Relaxed surfaces of Cu5Ni2Sn4Sb4 (P-3m1)

Miller indices refer to the conventional cell with roughly a = 4.1 Å, c = 20.0 Å. A slab's termination, or an adsorbate's site, needn't be the most stable one. Unless it was free, the lattice is the bulk crystal's, which may come from another functional.

A (0001) slab (5 Cu, 2 Ni, 4 Sb and 4 Sn atoms), relaxed in r2SCAN:
15
Lattice="4.0553 0 0 -2.0276 3.512 0 0 0 32.0797" pbc="T T F"
Sb 0 2.341 7.205
Cu 0 0 8.409
Sn 2.028 1.171 9.645
Ni 0 0 11
Sb 0 2.341 12.101
Cu 0 0 13.485
Sn 2.028 1.171 14.799
Cu 0 0 16.04
Sn 0 2.341 17.281
Cu 0 0 18.595
Sb 2.028 1.171 19.978
Ni 0 0 21.08
Sn 0 2.341 22.435
Cu 0 0 23.671
Sb 2.028 1.171 24.875

A (0001) slab with S added as an adsorbate (15 Cu, 6 Ni, 1 S, 12 Sb and 12 Sn atoms), relaxed in r2SCAN with the first 24 atoms held:
46
Lattice="0 7.0239 0 -6.0829 3.512 0 0 0 32.0797" pbc="T T F"
Sb -4.055 2.341 5.955
Sb 0 2.341 5.955
Sb -2.028 5.853 5.955
Cu 0 0 7.159
Cu -2.028 3.512 7.159
Cu -4.055 7.024 7.159
Sn -2.028 1.171 8.395
Sn -4.055 4.683 8.395
Sn 0 4.683 8.395
Ni 0 0 9.75
Ni -2.028 3.512 9.75
Ni -4.055 7.024 9.75
Sb -4.055 2.341 10.851
Sb 0 2.341 10.851
Sb -2.028 5.853 10.851
Cu 0 0 12.235
Cu -2.028 3.512 12.235
Cu -4.055 7.024 12.235
Sn -2.028 1.171 13.549
Sn -4.055 4.683 13.549
Sn 0 4.683 13.549
Cu 0 0 14.79
Cu -2.028 3.512 14.79
Cu -4.055 7.024 14.79
Sn -4.061 2.346 16.042
Sn -6.082 5.846 16.042
Sn -2.02 5.858 16.042
Cu -2.02 3.511 17.331
Cu -4.052 7.032 17.332
Cu -0.002 7.022 17.364
Sb -2.019 1.174 18.714
Sb -4.063 4.678 18.68
Sb -6.076 8.2 18.714
Ni -2.029 3.496 19.811
Ni -4.069 7.03 19.811
Ni -6.053 3.529 19.911
Sn -2.081 5.824 20.999
Sn -0.017 2.371 21.114
Sn -4.036 9.334 21.112
Cu -2.026 3.561 22.38
Cu -0.152 6.938 22.366
Cu -4.02 7 22.384
Sb -2.128 1.319 23.71
Sb -6 8.04 23.729
Sb -3.484 5.006 23.996
S -5.63 3.741 24.471

A (0001) slab with S added as an adsorbate (15 Cu, 6 Ni, 1 S, 12 Sb and 12 Sn atoms), relaxed in r2SCAN with the first 24 atoms held:
46
Lattice="0 7.0239 0 -6.0829 3.512 0 0 0 32.0797" pbc="T T F"
Sb -4.055 2.341 5.955
Sb 0 2.341 5.955
Sb -2.028 5.853 5.955
Cu 0 0 7.159
Cu -2.028 3.512 7.159
Cu -4.055 7.024 7.159
Sn -2.028 1.171 8.395
Sn -4.055 4.683 8.395
Sn 0 4.683 8.395
Ni 0 0 9.75
Ni -2.028 3.512 9.75
Ni -4.055 7.024 9.75
Sb -4.055 2.341 10.851
Sb 0 2.341 10.851
Sb -2.028 5.853 10.851
Cu 0 0 12.235
Cu -2.028 3.512 12.235
Cu -4.055 7.024 12.235
Sn -2.028 1.171 13.549
Sn -4.055 4.683 13.549
Sn 0 4.683 13.549
Cu 0 0 14.79
Cu -2.028 3.512 14.79
Cu -4.055 7.024 14.79
Sn -4.061 2.345 16.039
Sn 0 2.334 16.039
Sn -2.022 5.857 16.039
Cu -2.028 3.512 17.334
Cu -4.055 7.024 17.334
Cu 0 0 17.357
Sb -2.021 1.167 18.701
Sb -4.062 4.679 18.701
Sb 0 4.69 18.701
Ni -2.028 3.512 19.811
Ni -4.055 7.024 19.811
Ni 0 0 19.899
Sn -4.016 2.319 21.067
Sn 0 2.387 21.067
Sn -2.067 5.831 21.067
Cu 0 0 22.325
Cu -2.028 3.512 22.404
Cu -4.055 7.024 22.404
Sb -2.258 1.304 23.808
Sb 0 4.417 23.808
Sb -3.825 4.816 23.808
S 0 0 24.517

A (0001) slab with S added as an adsorbate (15 Cu, 6 Ni, 1 S, 12 Sb and 12 Sn atoms), relaxed in r2SCAN with the first 24 atoms held:
46
Lattice="0 7.0239 0 -6.0829 3.512 0 0 0 32.0797" pbc="T T F"
Sb -4.055 2.341 5.955
Sb 0 2.341 5.955
Sb -2.028 5.853 5.955
Cu 0 0 7.159
Cu -2.028 3.512 7.159
Cu -4.055 7.024 7.159
Sn -2.028 1.171 8.395
Sn -4.055 4.683 8.395
Sn 0 4.683 8.395
Ni 0 0 9.75
Ni -2.028 3.512 9.75
Ni -4.055 7.024 9.75
Sb -4.055 2.341 10.851
Sb 0 2.341 10.851
Sb -2.028 5.853 10.851
Cu 0 0 12.235
Cu -2.028 3.512 12.235
Cu -4.055 7.024 12.235
Sn -2.028 1.171 13.549
Sn -4.055 4.683 13.549
Sn 0 4.683 13.549
Cu 0 0 14.79
Cu -2.028 3.512 14.79
Cu -4.055 7.024 14.79
Sn -4.055 2.341 16.056
Sn 0 2.341 16.056
Sn -2.028 5.853 16.056
Cu -2.022 3.509 17.346
Cu -4.055 7.03 17.346
Cu -0.005 7.021 17.346
Sb -2.028 1.171 18.718
Sb -4.055 4.683 18.676
Sb 0 4.683 18.718
Ni -6.06 3.525 19.844
Ni -2.05 3.525 19.844
Ni -4.055 6.998 19.844
Sn -0.034 2.361 21.106
Sn -1.994 5.873 21.106
Sn -4.055 9.327 21.106
Cu -2.027 3.512 22.412
Cu -4.055 7.025 22.412
Cu -0.001 7.023 22.412
Sb -2.028 1.171 23.627
Sb 0 4.683 23.627
Sb -4.055 4.683 23.668
S -4.055 4.683 25.912

A (0001) slab (15 Cu, 6 Ni, 12 Sb and 12 Sn atoms), relaxed in r2SCAN with the first 24 atoms held:
45
Lattice="0 7.0239 0 -6.0829 3.512 0 0 0 32.0797" pbc="T T F"
Sb -4.055 2.341 5.955
Sb 0 2.341 5.955
Sb -2.028 5.853 5.955
Cu 0 0 7.159
Cu -2.028 3.512 7.159
Cu -4.055 7.024 7.159
Sn -2.028 1.171 8.395
Sn -4.055 4.683 8.395
Sn 0 4.683 8.395
Ni 0 0 9.75
Ni -2.028 3.512 9.75
Ni -4.055 7.024 9.75
Sb -4.055 2.341 10.851
Sb 0 2.341 10.851
Sb -2.028 5.853 10.851
Cu 0 0 12.235
Cu -2.028 3.512 12.235
Cu -4.055 7.024 12.235
Sn -2.028 1.171 13.549
Sn -4.055 4.683 13.549
Sn 0 4.683 13.549
Cu 0 0 14.79
Cu -2.028 3.512 14.79
Cu -4.055 7.024 14.79
Sn -2.028 5.853 16.036
Sn -4.055 2.341 16.053
Sn 0 2.342 16.053
Cu -2.029 3.528 17.347
Cu -4.042 7.015 17.347
Cu -0.013 7.016 17.345
Sb -2.028 1.176 18.692
Sb -4.062 4.678 18.691
Sb -6.078 8.193 18.692
Ni -2.028 3.454 19.85
Ni -4.106 7.053 19.85
Ni -6.032 3.541 19.851
Sn -2.028 5.853 20.879
Sn -0.001 2.349 21.202
Sn -4.049 9.361 21.202
Cu -2.035 3.646 22.324
Cu -3.943 6.951 22.324
Cu -0.109 6.961 22.314
Sb -0.469 4.965 23.939
Sb -2.017 7.648 23.939
Sb -3.529 4.987 23.979
